Relaxed structures: P-3m1 MgI2(0001) on P63/mmc Sc2O2S(0001)

3 cells of MgI2(0001) on 4 of Sc2O2S(0001), with [01-10] along [11-20]; the film is strained by −2.0% and −2.0% in the plane and +1.2% along its normal. The learned potential PET-MAD placed the film on the substrate, for up to three pairs of terminations. DFT then relaxed up to 6 Å on each side of the interface, with the rest of the substrate held and the rest of the film rigid, and the same atoms of each slab alone.

The interface (18 I, 9 Mg, 24 O, 12 S and 24 Sc atoms), relaxed in r2SCAN+rVV10:
87
Lattice="7.0548 0 0 -3.5274 6.1096 0 0 0 51.2" pbc="T T F"
O -0.003 2.038 6.794
O 3.525 2.038 6.794
O -1.766 5.092 6.794
O 1.761 5.092 6.794
Sc 1.759 1.018 7.37
Sc 5.287 1.018 7.37
Sc -0.004 4.072 7.37
Sc 3.523 4.072 7.37
S 1.76 3.054 9.153
S 5.287 3.054 9.153
S -0.004 6.109 9.153
S 3.523 6.109 9.153
Sc 1.76 1.016 10.942
Sc 5.288 1.016 10.942
Sc -0.003 4.071 10.942
Sc 3.524 4.071 10.942
O -0.004 2.036 11.457
O 3.523 2.036 11.457
O -1.768 5.091 11.457
O 1.76 5.091 11.457
O 1.764 1.018 13.088
O 5.291 1.018 13.088
O 0 4.073 13.088
O 3.527 4.073 13.088
Sc 0 2.036 13.611
Sc 3.527 2.036 13.611
Sc -1.764 5.091 13.611
Sc 1.764 5.091 13.611
S 0 0 15.404
S 3.527 0 15.404
S -1.764 3.055 15.404
S 1.764 3.055 15.404
Sc 0 2.036 17.197
Sc 3.527 2.036 17.197
Sc -1.764 5.091 17.197
Sc 1.764 5.091 17.197
O 1.764 1.018 17.72
O 5.291 1.018 17.72
O 0 4.073 17.72
O 3.527 4.073 17.72
O 0.001 2.037 19.344
O 3.527 2.037 19.344
O -1.764 5.091 19.344
O 1.764 5.09 19.344
Sc 1.764 1.018 19.863
Sc 5.291 1.018 19.864
Sc 0 4.073 19.863
Sc 3.528 4.073 19.862
S -0.001 0.002 21.653
S 3.532 0.001 21.653
S 1.763 3.055 21.653
S 5.293 3.05 21.653
Sc 1.765 1.019 23.431
Sc 0.005 4.07 23.435
Sc 3.528 4.073 23.427
Sc 5.293 1.019 23.452
O 0.003 2.032 24.009
O 3.513 2.043 24.001
O -1.752 5.08 23.982
O 1.771 5.099 24.005
I 4.848 1.492 27.235
I 1.312 3.535 27.235
I -2.228 5.582 27.265
Mg 2.479 1.501 28.94
Mg -1.032 3.531 28.936
Mg 2.485 5.578 28.944
I 0.134 1.506 30.644
I 3.664 3.53 30.624
I 0.136 5.574 30.63
I 4.845 1.503 34.186
I 1.317 3.539 34.186
I -2.21 5.576 34.186
Mg 2.494 1.504 35.878
Mg -1.034 3.541 35.878
Mg 2.494 5.577 35.878
I 0.142 1.503 37.571
I 3.669 3.54 37.571
I 0.142 5.576 37.571
I 4.842 1.498 41.097
I 1.314 3.534 41.097
I -2.213 5.571 41.097
Mg 2.49 1.498 42.782
Mg -1.038 3.534 42.782
Mg 2.49 5.571 42.782
I 0.14 1.497 44.464
I 3.667 3.534 44.464
I 0.14 5.571 44.464

The strained slab of P-3m1 MgI2(0001) alone (18 I and 9 Mg atoms), relaxed in r2SCAN+rVV10:
27
Lattice="7.0548 0 0 -3.5274 6.1096 0 0 0 30.24" pbc="T T F"
I 4.849 1.504 6.531
I 1.322 3.54 6.531
I -2.205 5.577 6.531
Mg 2.499 1.505 8.215
Mg -1.029 3.541 8.215
Mg 2.499 5.578 8.215
I 0.147 1.504 9.902
I 3.674 3.54 9.902
I 0.147 5.577 9.902
I 4.85 1.506 13.431
I 1.323 3.542 13.431
I -2.204 5.579 13.431
Mg 2.499 1.507 15.123
Mg -1.028 3.543 15.123
Mg 2.499 5.58 15.123
I 0.148 1.506 16.816
I 3.675 3.542 16.816
I 0.148 5.579 16.816
I 4.847 1.5 20.342
I 1.32 3.537 20.342
I -2.207 5.573 20.342
Mg 2.495 1.5 22.027
Mg -1.032 3.537 22.027
Mg 2.495 5.573 22.027
I 0.145 1.5 23.71
I 3.673 3.536 23.71
I 0.145 5.573 23.71
